Relaxed surfaces of RhAl4F15 (R32)

Miller indices refer to the conventional cell with roughly a = 4.8 Å, c = 63.9 Å. A slab's termination, or an adsorbate's site, needn't be the most stable one. Unless it was free, the lattice is the bulk crystal's, which may come from another functional.

A (10-11) slab (24 Al, 90 F and 6 Rh atoms), relaxed in r2SCAN with the first 45 atoms held:
120
Lattice="4.8504 0 0 -2.4252 21.355 0 0 0 26.8193" pbc="T T F"
Rh 2.425 1.058 11.168
F -1.596 21.261 11.208
F 4.015 2.242 11.266
F 1.438 14.772 11.362
F 1.783 18.946 11.46
Al 0 15.835 11.6
F 3.415 8.53 11.765
F 2.871 12.713 11.805
F -1.461 16.881 11.814
Al 0 9.591 12.01
F 1.973 6.471 12.217
F 1.435 10.652 12.256
F 1.478 2.315 12.376
Al 0 3.364 12.419
F 3.193 0 12.64
F 3.401 4.419 12.627
F 0.975 16.936 12.654
Al 2.425 17.991 12.861
F -0.947 19.04 12.904
F -0.99 10.703 13.025
F -0.453 14.884 13.064
Al 2.425 11.764 13.271
F 0.964 4.474 13.466
F 0.446 8.642 13.476
F 0.989 12.826 13.515
Al 2.425 5.52 13.681
F 4.208 2.409 13.821
F 3.863 6.583 13.919
F 1.59 19.113 14.014
F 0.829 0.094 14.073
Rh 0 20.297 14.113
F -1.436 12.876 14.286
F 2.911 17.045 14.32
Al 0 13.938 14.531
F 1.44 6.634 14.701
F 1.98 10.815 14.736
F 1.44 14.996 14.771
Al 0 7.693 14.941
F 2.911 4.585 15.152
F 3.415 8.754 15.186
F 3.254 0.181 15.399
Rh 0 1.333 15.359
F 1.59 2.517 15.458
F -0.988 15.048 15.553
F -0.642 19.221 15.652
F 2.964 15.156 6.279
F 1.951 8.777 6.647
F 2.949 2.603 7.062
F -0.685 18.649 7.352
F 0.87 16.595 7.601
F 0.534 12.455 7.699
Al 2.316 15.697 7.658
Al 2.532 9.402 8.021
F -0.921 10.367 7.982
F -0.605 6.193 8.133
Al 2.321 3.213 8.421
F 0.936 4.195 8.368
F -1.804 21.068 8.509
F -1.487 16.641 8.627
Al -0.056 17.831 8.655
F 1.51 18.756 8.76
F 1.436 10.379 8.89
F 1.94 14.524 8.855
Al 0.031 11.588 9.038
F 2.913 8.293 9.274
F 3.367 12.513 9.342
F 3.428 4.104 9.363
Al -0.034 5.355 9.465
F 1.755 2.058 9.57
F 1.473 6.299 9.741
F -0.835 18.893 9.929
Rh 2.432 20.042 9.912
F 0.82 21.171 9.885
F 0.473 16.788 10.112
F 0.962 12.588 10.213
Al 2.412 13.628 10.363
F -0.442 10.516 10.501
F 3.885 6.342 10.64
F -1.001 14.714 10.572
Al 2.438 7.391 10.779
F 0.499 4.294 10.926
F 1.009 8.476 10.989
Al 2.402 16.173 15.785
F 1.009 8.81 15.962
F 0.451 12.999 16.036
F 1.028 17.311 16.039
Al 2.439 9.903 16.179
F -0.963 10.939 16.326
F -0.425 6.732 16.437
F 3.965 2.616 16.539
Al 2.457 3.629 16.634
F 0.734 0.179 16.758
F 0.983 4.611 16.787
F -1.41 17.152 16.839
F 1.48 11.007 17.204
Al -0.089 18.316 17.191
F 1.898 15.242 17.275
F 1.022 19.805 17.298
Al -0.032 11.945 17.498
F -1.437 13.156 17.637
F 3.383 4.77 17.653
F 2.911 9.006 17.687
Al 0.062 5.688 17.921
F 1.474 6.898 17.991
F 2.091 2.541 18.058
F -1.321 19.332 18.153
Rh 2.228 20.876 18.378
Al 2.315 14.128 18.509
F 0.556 17.583 18.547
F 0.923 13.153 18.559
F -0.544 11.076 18.836
F 3.963 6.935 18.949
Al 2.54 7.863 18.911
Rh 3.007 1.138 19.174
F 0.613 4.905 19.29
F 1.25 0.301 19.4
F 4.383 2.302 19.515
F 2.896 14.731 19.893
F 1.265 20.885 20.129
F 1.936 8.427 20.301

A (0 1 -1 20) slab (40 Al, 150 F and 10 Rh atoms), relaxed in r2SCAN:
200
Lattice="4.8504 0 0 0 35.1895 0 0 0 26.7818" pbc="T T F"
F 4.144 1.214 6.835
F 4.105 29.469 6.843
F 4.101 22.44 6.901
F 0.726 25.958 6.851
F 0.761 32.941 6.851
F 0.747 18.908 6.988
F 4.033 15.418 7.071
F 1.522 4.461 7.32
F 0.923 11.767 7.288
F 3.353 8.159 7.373
Al 4.848 1.439 8.304
Rh 0.053 5.038 8.333
F 0.759 6.882 8.255
Al 0.044 26.163 8.329
Al 4.803 29.663 8.316
Al 0.059 33.151 8.321
F 4.272 3.159 8.389
Al 0.031 19.146 8.446
Al 4.797 22.655 8.372
F 4.404 24.416 8.444
F 0.45 27.922 8.411
F 4.389 31.42 8.414
F 0.526 34.899 8.405
Rh 4.796 8.668 8.454
Al 4.777 15.643 8.52
F 0.428 20.906 8.496
F 4.083 10.516 8.614
Al 0.029 12.145 8.627
F 0.437 13.895 8.593
F 4.389 17.402 8.581
F 1.558 1.96 9.002
F 3.36 33.565 9.133
F 1.479 23.036 9.217
F 3.368 26.55 9.181
F 1.488 30.054 9.155
F 3.241 5.754 9.259
F 3.351 19.536 9.292
F 1.459 16.026 9.368
F 1.591 9.246 9.533
F 3.363 12.627 9.485
F 4.007 1.09 9.838
F 3.819 22.396 9.817
F 1.028 25.896 9.767
F 3.824 29.384 9.758
F 1.024 32.849 9.776
F 1.004 18.899 9.898
F 3.81 15.385 9.974
F 0.772 4.722 10.091
F 0.991 11.88 10.079
F 3.937 8.335 10.158
Al 2.451 26.332 10.746
F 1.96 28.07 10.744
Al 2.394 29.826 10.728
F 2.924 31.56 10.729
Al 2.466 33.309 10.717
Rh 2.413 1.706 10.806
F 1.966 21.075 10.838
Al 2.393 22.834 10.786
F 2.875 24.572 10.775
F 1.817 34.999 10.773
F 3.159 3.525 10.888
Al 2.381 15.837 10.941
F 2.857 17.575 10.908
Al 2.434 19.334 10.862
Rh 2.412 5.351 10.974
Al 2.426 8.913 11.049
Al 2.439 12.359 11.03
F 1.929 14.092 11.003
F 1.786 7.221 11.055
F 2.959 10.639 11.099
F 3.959 33.848 11.562
F 0.794 2.38 11.708
F 0.932 23.22 11.744
F 3.906 26.72 11.716
F 0.912 30.232 11.66
F 3.891 19.719 11.824
F 0.927 16.241 11.904
F 4.013 5.906 12.005
F 3.888 12.79 11.999
F 0.984 9.332 12.059
F 1.47 26.097 12.245
F 3.359 29.56 12.242
F 3.371 22.614 12.295
F 1.629 32.981 12.305
F 1.456 19.123 12.376
F 1.46 12.151 12.542
F 3.366 15.637 12.454
F 3.226 1.349 12.565
F 3.404 8.638 12.558
F 1.467 5.025 12.712
F 4.394 24.75 13.241
Al 0.015 26.497 13.239
F 0.483 28.242 13.196
Al 4.834 29.977 13.201
F 4.206 31.678 13.229
F 0.431 21.259 13.299
Al 4.837 23.008 13.271
Rh 0.008 33.547 13.31
F 0.763 0.179 13.391
Al 4.836 16.028 13.431
F 4.395 17.774 13.391
Al 4.836 19.519 13.351
Rh 0.008 2 13.472
Al 0.015 9.05 13.543
F 4.394 10.797 13.54
Al 4.837 12.539 13.511
F 0.431 14.289 13.483
F 4.206 3.869 13.553
Al 4.834 5.57 13.581
F 0.483 7.305 13.586
F 1.467 30.522 14.07
F 1.46 23.396 14.24
F 3.404 26.909 14.224
F 3.226 34.198 14.217
F 3.366 19.91 14.328
F 1.456 16.424 14.405
F 1.629 2.566 14.477
F 3.359 5.987 14.54
F 1.47 9.45 14.537
F 3.371 12.933 14.487
F 0.984 26.215 14.723
F 3.888 22.757 14.783
F 4.013 29.641 14.777
F 0.927 19.306 14.878
F 0.932 12.327 15.038
F 3.891 15.828 14.958
F 0.912 5.315 15.122
F 3.906 8.827 15.066
F 0.794 33.167 15.074
F 3.959 1.7 15.22
F 2.959 24.908 15.682
Al 2.426 26.634 15.733
F 1.786 28.326 15.727
Al 2.381 19.71 15.841
F 1.929 21.455 15.779
Al 2.439 23.188 15.752
Rh 2.412 30.196 15.807
F 1.966 14.473 15.944
Al 2.434 16.213 15.92
F 2.857 17.972 15.874
F 3.159 32.022 15.894
F 1.817 0.548 16.009
F 1.96 7.477 16.038
Al 2.451 9.215 16.035
F 2.875 10.976 16.007
Al 2.393 12.713 15.995
Rh 2.413 33.841 15.976
Al 2.466 2.239 16.065
F 2.924 3.987 16.053
Al 2.394 5.721 16.054
F 3.937 27.212 16.624
F 0.991 23.667 16.703
F 0.772 30.826 16.691
F 3.81 20.162 16.808
F 1.004 16.648 16.884
F 4.007 34.457 16.943
F 1.024 2.698 17.006
F 3.824 6.163 17.024
F 1.028 9.651 17.015
F 3.819 13.151 16.965
F 1.591 26.301 17.249
F 3.363 22.92 17.297
F 1.459 19.521 17.413
F 3.351 16.011 17.489
F 3.241 29.793 17.523
F 3.36 1.982 17.649
F 1.488 5.493 17.627
F 3.368 8.997 17.601
F 1.479 12.511 17.565
F 1.558 33.587 17.78
F 4.389 18.145 18.201
F 0.437 21.653 18.189
Al 0.029 23.402 18.155
F 4.083 25.031 18.168
F 4.404 11.131 18.338
F 0.428 14.642 18.286
Al 0.031 16.401 18.335
Al 4.777 19.904 18.262
Rh 4.796 26.879 18.328
F 0.526 0.648 18.377
F 4.389 4.127 18.368
F 0.45 7.625 18.371
Al 4.797 12.892 18.41
Rh 0.053 30.509 18.449
F 4.272 32.388 18.393
Al 0.059 2.396 18.461
Al 4.803 5.884 18.466
Al 0.044 9.385 18.453
F 0.759 28.665 18.527
Al 4.848 34.108 18.478
F 3.353 27.388 19.408
F 0.923 23.78 19.494
F 1.522 31.087 19.462
F 4.033 20.129 19.71
F 0.747 16.639 19.794
F 0.761 2.606 19.931
F 4.105 6.078 19.939
F 0.726 9.59 19.931
F 4.101 13.107 19.881
F 4.144 34.333 19.947

A (10-11) slab (24 Al, 90 F and 6 Rh atoms), relaxed in r2SCAN with the first 46 atoms held:
120
Lattice="4.8504 0 0 -2.4252 21.355 0 0 0 26.7413" pbc="T T F"
F 2.911 4.585 11.154
F 3.415 8.754 11.188
F 3.254 0.181 11.402
Rh 0 1.333 11.362
F 1.59 2.517 11.46
F -0.988 15.048 11.556
F -0.642 19.221 11.654
Al 2.425 16.11 11.794
F 0.989 8.805 11.959
F 0.446 12.989 11.999
F 0.964 17.156 12.008
Al 2.425 9.866 12.204
F -0.453 6.746 12.411
F -0.99 10.928 12.45
F 3.903 2.59 12.57
Al 2.425 3.639 12.613
F 0.768 0.275 12.834
F 0.975 4.695 12.821
F -1.45 17.211 12.848
Al 0 18.266 13.055
F 1.478 19.316 13.098
F 1.435 10.978 13.219
F 1.973 15.16 13.258
Al 0 12.04 13.464
F 3.389 4.75 13.66
F 2.871 8.917 13.67
F -1.436 13.101 13.709
Al 0 5.796 13.875
F 1.783 2.685 14.015
F 1.438 6.858 14.113
F -0.836 19.389 14.208
F 3.254 0.37 14.267
Rh 2.425 20.573 14.307
F 0.99 13.152 14.48
F 0.486 17.321 14.514
Al 2.425 14.213 14.725
F 3.865 6.909 14.895
F -0.445 11.091 14.93
F -0.985 15.272 14.965
Al 2.425 7.968 15.135
F 0.486 4.861 15.346
F 0.99 9.03 15.38
F 0.829 0.457 15.593
Rh 2.425 1.609 15.553
F 4.015 2.792 15.652
F 1.438 15.323 15.747
F 0.515 15.433 6.454
F -0.458 9.053 6.836
F 1.068 3.078 7.221
F 0.549 0.281 7.39
F 3.634 2.435 7.425
F 1.74 18.915 7.54
Rh 2.027 1.316 7.612
Al -0.119 15.956 7.849
F -1.564 16.855 7.781
F 2.949 12.734 7.892
Al 0.107 9.671 8.223
F 1.499 10.644 8.172
F 1.772 6.422 8.305
Al -0.126 3.424 8.464
F 0.64 21.269 8.538
F 3.506 4.613 8.581
F 0.938 16.903 8.805
Al 2.368 18.09 8.849
F -0.916 18.999 8.945
F -0.491 14.791 9.047
F -0.994 10.655 9.075
Al 2.452 11.861 9.233
F 1.064 4.262 9.445
F 0.49 8.57 9.475
F 0.938 12.791 9.532
Al 2.372 5.609 9.651
F 4.239 2.348 9.766
F 3.828 6.632 9.947
F 0.835 0.1 10.068
F 1.602 19.138 10.123
Rh 0.006 20.285 10.113
F 2.902 17.043 10.298
F 3.385 12.864 10.404
Al -0.015 13.898 10.561
F 1.979 10.798 10.691
F 1.401 6.578 10.803
F 1.42 14.99 10.766
Al -0.006 7.665 10.982
F 1.769 19.47 15.802
Al 0.003 16.419 15.97
F 3.434 9.101 16.149
F -1.44 17.472 16.135
F 2.88 13.286 16.228
Al 0.017 10.167 16.375
F 1.464 11.219 16.516
F 1.967 7.067 16.633
F 1.518 2.863 16.719
Al -0.033 3.914 16.888
F 3.385 5.011 16.885
F 1.025 17.442 17.045
F -0.943 19.765 17.028
F 3.17 0.607 17.077
Al 2.447 18.535 17.263
F -0.939 11.295 17.394
F -0.506 15.521 17.473
Al 2.398 12.21 17.686
F 0.95 5.077 17.831
F 0.998 13.438 17.817
F 0.487 9.296 17.888
Al 2.471 5.976 18.081
F 4.28 2.938 18.159
F 3.867 7.221 18.189
F 1.5 19.697 18.269
Rh -0.14 20.848 18.37
F -1.636 17.95 18.646
F 0.789 0.525 18.738
Al -0.099 14.389 18.702
F -1.501 13.437 18.751
F 1.877 11.376 19.037
Al 0.108 8.142 19.111
F 1.524 7.214 19.15
F 3.04 5.199 19.451
F 0.485 15.034 20.068
F -0.473 8.754 20.493

A (11-20) slab (40 Al, 150 F and 10 Rh atoms), relaxed in r2SCAN with the first 70 atoms held:
200
Lattice="8.4012 0 0 2.8004 21.3091 0 0 0 26.0206" pbc="T T F"
F 7.001 8.569 11.031
F 4.201 12.741 11.031
F 1.394 4.411 11.071
F 9.808 16.898 11.071
F 1.436 0 11.414
F 4.201 0 11.353
F 6.966 0 11.414
F 7.284 4.411 11.549
F 3.918 16.898 11.549
F 3.924 4.411 11.561
F 4.514 8.569 11.575
F 9.488 8.569 11.575
F 1.714 12.741 11.575
F 6.687 12.741 11.575
F 7.277 16.898 11.561
F 2.493 6.485 12.023
F 5.91 6.485 12.025
F 3.115 10.655 12.02
F 8.087 10.655 12.02
F 5.292 14.824 12.025
F 8.709 14.824 12.023
F 8.513 2.327 12.063
F 2.689 18.982 12.063
F 5.425 2.327 12.175
F 5.777 18.982 12.175
F 2.865 2.327 12.368
F 8.337 18.982 12.368
F 8.4 6.485 12.558
F 5.601 10.655 12.565
F 2.802 14.824 12.558
Rh 1.4 1.152 13.01
Al 4.201 3.371 13.01
Al 7.001 5.44 13.01
Al 1.4 7.525 13.01
Al 4.201 9.611 13.01
Al 7.001 11.698 13.01
Al 9.801 13.784 13.01
Al 4.201 15.869 13.01
Al 7.001 17.938 13.01
Rh 9.801 20.157 13.01
F 5.594 4.411 13.496
F 2.8 8.569 13.457
F 8.401 12.741 13.457
F 5.607 16.898 13.496
F 0 0 13.778
F 2.765 0 13.839
F 5.636 0 13.839
F 3.083 4.411 13.975
F 8.125 4.411 13.986
F 5.287 8.569 14
F 8.715 8.569 14
F 2.487 12.741 14
F 5.914 12.741 14
F 3.077 16.898 13.986
F 8.119 16.898 13.975
F 6.694 6.485 14.448
F 3.886 10.655 14.446
F 7.316 10.655 14.446
F 4.508 14.824 14.448
F 4.312 2.327 14.488
F 1.709 6.485 14.451
F 9.492 14.824 14.451
F 6.89 18.982 14.488
F 1.224 2.327 14.6
F 9.977 18.982 14.6
F 7.065 2.327 14.793
F 4.136 18.982 14.793
F 4.199 6.485 14.983
F 1.4 10.655 14.99
F 7.003 14.824 14.983
F 6.206 5.658 6.835
F 3.375 9.987 6.844
F 7.826 11.323 6.844
F 4.996 15.651 6.835
F 2.24 7.108 6.867
F 8.962 14.201 6.867
F 5.177 2.768 7.017
F 6.025 18.541 7.017
F 8.48 2.205 7.216
F 2.722 19.104 7.216
F 2.767 2.507 7.578
F 8.434 18.802 7.578
F 8.386 6.49 7.825
F 5.601 10.655 7.829
F 2.816 14.819 7.825
Rh 1.362 1.233 8.174
Al 4.16 9.643 8.246
Al 7.041 11.667 8.246
Rh 9.839 20.076 8.174
Al 4.257 3.31 8.273
Al 6.987 5.422 8.261
Al 1.436 7.481 8.251
Al 9.765 13.828 8.251
Al 4.214 15.887 8.261
Al 6.945 17.999 8.273
F 2.797 8.567 8.831
F 8.405 12.742 8.831
F 0 0 8.901
F 5.611 4.366 8.894
F 5.59 16.943 8.894
F 2.772 0.012 8.99
F 8.43 21.297 8.99
F 8.143 4.35 9.093
F 3.137 4.474 9.071
F 5.271 8.512 9.074
F 8.733 8.624 9.075
F 2.469 12.685 9.075
F 5.93 12.797 9.074
F 8.065 16.836 9.071
F 3.059 16.959 9.093
F 1.703 6.435 9.638
F 6.677 6.518 9.611
F 7.318 10.609 9.625
F 3.884 10.7 9.625
F 4.525 14.791 9.611
F 9.498 14.874 9.638
F 4.255 2.252 9.679
F 6.946 19.057 9.679
F 1.233 2.277 9.792
F 9.968 19.032 9.792
F 7.074 2.302 9.953
F 4.127 19.007 9.953
F 4.194 6.494 10.156
F 1.4 10.655 10.16
F 7.008 14.815 10.156
Rh 5.599 1.126 10.585
Al 8.383 3.357 10.589
Al 2.818 5.424 10.592
Al 5.585 7.533 10.587
Al 8.418 9.598 10.588
Al 2.784 11.711 10.588
Al 5.616 13.776 10.587
Al 8.383 15.885 10.592
Al 2.818 17.952 10.589
Rh 5.603 20.183 10.585
Rh 5.608 1.14 15.442
Al 8.41 3.341 15.44
Al 2.777 5.438 15.435
Al 5.615 7.511 15.43
Al 8.384 9.622 15.433
Al 2.818 11.687 15.433
Al 5.586 13.798 15.43
Al 8.424 15.871 15.435
Al 2.791 17.968 15.44
Rh 5.593 20.169 15.442
F 1.376 4.421 15.905
F 6.997 8.572 15.86
F 4.205 12.737 15.86
F 9.826 16.888 15.905
F 1.402 0.008 16.243
F 4.201 0 16.193
F 9.799 21.301 16.243
F 7.236 4.368 16.332
F 3.966 16.941 16.332
F 3.859 4.403 16.415
F 4.508 8.526 16.386
F 9.476 8.609 16.404
F 1.726 12.7 16.404
F 6.693 12.783 16.386
F 7.343 16.906 16.415
F 8.554 2.357 16.912
F 2.478 6.425 16.95
F 5.924 6.551 16.947
F 8.069 10.596 16.947
F 3.133 10.713 16.947
F 5.278 14.758 16.947
F 8.724 14.884 16.95
F 2.647 18.952 16.912
F 2.962 2.162 17.052
F 5.481 2.279 17.071
F 5.721 19.03 17.071
F 8.239 19.147 17.052
F 8.386 6.479 17.191
F 5.601 10.655 17.193
F 2.816 14.83 17.191
Al 7.021 5.382 17.749
Al 4.181 15.927 17.749
Rh 1.478 1.078 17.842
Al 4.215 3.305 17.76
Al 1.359 7.543 17.776
Al 4.239 9.573 17.772
Al 6.963 11.736 17.772
Al 9.843 13.766 17.776
Al 6.987 18.004 17.76
Rh 9.723 20.232 17.842
F 5.522 4.464 18.231
F 2.791 8.576 18.189
F 8.411 12.733 18.189
F 5.68 16.846 18.231
F 0 0 18.638
F 5.708 0.007 18.753
F 5.493 21.303 18.753
F 7.852 4.93 19.094
F 3.35 16.379 19.094
F 3.38 3.348 19.184
F 9.008 7.832 19.208
F 5.036 9.206 19.161
F 6.166 12.103 19.161
F 2.193 13.477 19.208
F 7.822 17.961 19.184

A (10-14) slab (24 Al, 90 F and 6 Rh atoms), relaxed in r2SCAN with the first 40 atoms held:
120
Lattice="4.8504 0 0 0 22.0328 0 0 0 25.8688" pbc="T T F"
F 0.964 4.55 11.233
Al 2.425 5.618 11.244
F 3.193 0 11.273
F 3.863 6.706 11.276
F 1.98 11.016 11.273
F 3.863 15.327 11.27
Al 2.425 16.415 11.302
F 0.964 17.483 11.313
F 4.208 2.59 11.973
F 1.44 6.905 12.034
F 1.478 19.811 11.972
Al 0 7.99 12.068
F 3.415 9.079 12.106
F 0.446 13.39 12.097
F 3.401 17.697 12.127
Al 0 18.772 12.13
F 0.829 0.365 12.661
F 2.911 4.979 12.866
F 0.989 9.275 12.854
Al 2.425 10.363 12.892
F 3.86 11.452 12.931
F 1.973 15.761 12.92
Rh 2.425 21.275 12.92
F 4.015 20.094 13.048
F 1.59 3.007 13.56
Rh 0 1.826 13.689
F 4.398 7.34 13.689
F 1.435 11.648 13.677
Al 0 12.737 13.716
F 0.486 18.121 13.742
F 3.415 13.826 13.755
F 3.254 0.703 13.947
Al 2.425 4.328 14.479
F 0.975 5.404 14.482
F 2.871 9.711 14.512
F 0.99 14.022 14.502
Al 2.425 15.111 14.54
F 3.903 3.29 14.636
F 3.865 16.196 14.574
F 1.783 20.511 14.635
F 4.541 3.947 5.968
F 0.446 14.799 5.995
F 1.541 5.775 7.078
F 0.556 20.903 7.094
F 4.286 9.771 7.241
F 3.318 16.462 7.158
Al 0.16 4.753 7.286
Al 4.757 15.51 7.339
F 3.842 5.991 7.668
F 3.801 18.786 7.712
F 1.01 16.82 7.756
F 1.099 8.045 7.939
F 1.771 1.623 7.996
F 2.907 12.496 8.149
Al 2.415 7 8.173
Al 2.495 17.771 8.179
F 3.206 21.389 8.516
F 0.469 4.007 8.77
Al 0 9.436 8.78
F 4.464 14.747 8.812
F 1.549 19.033 8.827
Rh 4.797 20.286 8.753
F 3.483 8.11 8.882
F 1.475 10.403 8.855
F 3.988 2.024 9.463
Rh 2.397 0.799 9.573
F 1.917 6.175 9.596
Al 2.457 11.724 9.588
F 2.948 17.01 9.649
F 3.882 10.603 9.702
F 0.937 12.768 9.71
F 0.807 21.689 9.811
F 3.425 4.379 10.381
F 0.466 8.607 10.395
Al 4.838 3.224 10.455
F 3.366 13.022 10.537
Al 4.837 13.99 10.517
F 1.416 15.166 10.475
F 1.473 2.263 10.557
F 4.229 19.399 10.552
F 1.478 7.743 15.226
F 0.772 1.072 15.319
F 3.42 5.603 15.306
Al 0.02 6.743 15.283
F 1.398 16.367 15.349
Al 4.819 17.537 15.333
F 3.342 18.514 15.287
F 4.379 12.136 15.376
F 3.862 20.891 16.001
F 1.794 3.694 16.079
F 3.911 7.981 16.073
F 0.983 10.167 16.078
Al 2.395 9.014 16.201
F 2.915 14.581 16.194
F 0.914 18.745 16.176
Al 2.417 19.799 16.278
F 3.208 1.392 16.658
F 0.504 6.065 16.934
F 3.387 10.347 16.922
F 1.349 12.665 16.889
Rh 4.792 0.272 16.987
Al 0.004 11.312 17.009
F 4.425 16.767 17.026
F 1.509 21.123 17.145
F 1.925 8.291 17.646
Al 2.422 13.756 17.624
F 4.088 3.921 17.663
F 2.942 19.043 17.693
Rh 2.414 2.783 17.759
F 3.737 12.709 17.839
F 0.817 1.693 18.055
F 1.001 14.767 18.138
Al 0.151 5.212 18.356
Al 4.689 16.015 18.518
F 0.579 11.015 18.55
F 4.059 21.706 18.596
F 3.306 14.991 18.698
F 1.561 4.333 18.807
F 4.225 5.898 19.602
F 0.298 16.805 19.848

A (11-20) slab (24 Al, 90 F and 6 Rh atoms), relaxed in r2SCAN with the first 54 atoms held:
120
Lattice="8.4012 0 0 2.8004 21.3091 0 0 0 21.1702" pbc="T T F"
F 3.083 4.411 9.124
F 8.125 4.411 9.135
F 5.287 8.569 9.15
F 8.715 8.569 9.149
F 2.487 12.741 9.149
F 5.914 12.741 9.15
F 3.077 16.898 9.135
F 8.119 16.898 9.124
F 4.312 2.327 9.638
F 1.709 6.485 9.6
F 6.694 6.485 9.598
F 3.886 10.655 9.595
F 7.316 10.655 9.595
F 4.508 14.824 9.598
F 9.492 14.824 9.6
F 6.89 18.982 9.638
F 1.224 2.327 9.75
F 9.977 18.982 9.75
F 7.065 2.327 9.943
F 4.136 18.982 9.943
F 4.199 6.485 10.133
F 1.4 10.655 10.14
F 7.003 14.824 10.133
Rh 5.601 1.152 10.585
Al 8.401 3.371 10.585
Al 2.8 5.44 10.585
Al 5.601 7.525 10.585
Al 8.401 9.611 10.585
Al 2.8 11.698 10.585
Al 5.601 13.784 10.585
Al 8.401 15.869 10.585
Al 2.8 17.938 10.585
Rh 5.601 20.157 10.585
F 7.001 8.569 11.031
F 4.201 12.741 11.031
F 1.394 4.411 11.071
F 9.808 16.898 11.071
F 1.436 0 11.414
F 4.201 0 11.353
F 6.966 0 11.414
F 7.284 4.411 11.549
F 3.918 16.898 11.549
F 3.924 4.411 11.561
F 4.514 8.569 11.575
F 9.488 8.569 11.575
F 1.714 12.741 11.575
F 6.687 12.741 11.575
F 7.277 16.898 11.561
F 2.493 6.485 12.023
F 5.91 6.485 12.025
F 3.115 10.655 12.02
F 8.087 10.655 12.02
F 5.292 14.824 12.025
F 8.709 14.824 12.023
F 6.22 5.703 6.795
F 2.205 7.152 6.813
F 3.423 9.942 6.789
F 7.778 11.367 6.789
F 8.996 14.157 6.813
F 4.982 15.606 6.795
F 5.111 2.879 6.907
F 6.09 18.43 6.907
F 8.472 2.199 7.24
F 2.73 19.11 7.24
F 2.764 2.48 7.557
F 8.438 18.829 7.557
F 8.384 6.504 7.786
F 5.601 10.655 7.8
F 2.818 14.805 7.786
Rh 1.362 1.218 8.181
Al 4.232 3.344 8.223
Al 6.987 5.433 8.224
Al 1.421 7.501 8.215
Al 4.176 9.625 8.215
Al 7.026 11.684 8.215
Al 9.781 13.808 8.215
Al 4.215 15.877 8.224
Al 6.969 17.965 8.223
Rh 9.839 20.091 8.181
F 5.582 4.405 8.826
F 2.795 8.572 8.782
F 8.406 12.737 8.782
F 5.619 16.904 8.826
F 0 0 8.934
F 5.625 0.022 8.98
F 5.577 21.287 8.98
F 8.57 2.355 12.036
F 2.632 18.954 12.036
F 2.974 2.171 12.212
F 5.494 2.287 12.237
F 5.707 19.022 12.237
F 8.228 19.138 12.212
F 8.39 6.486 12.396
F 5.601 10.655 12.386
F 2.812 14.823 12.396
Al 4.23 3.31 12.918
Al 6.972 17.999 12.918
Rh 1.486 1.084 13.001
Al 7.01 5.406 12.952
Al 1.374 7.535 12.955
Al 4.224 9.593 12.955
Al 6.977 11.716 12.955
Al 9.827 13.774 12.955
Al 4.191 15.903 12.952
Rh 9.715 20.225 13.001
F 5.529 4.468 13.423
F 2.796 8.574 13.371
F 8.405 12.735 13.371
F 5.672 16.841 13.423
F 0 0 13.785
F 2.693 0.02 13.945
F 8.509 21.289 13.945
F 3.359 3.397 14.321
F 7.799 5.034 14.346
F 3.403 16.275 14.346
F 7.843 17.913 14.321
F 9.041 7.834 14.394
F 4.99 9.264 14.371
F 6.211 12.045 14.371
F 2.161 13.475 14.394
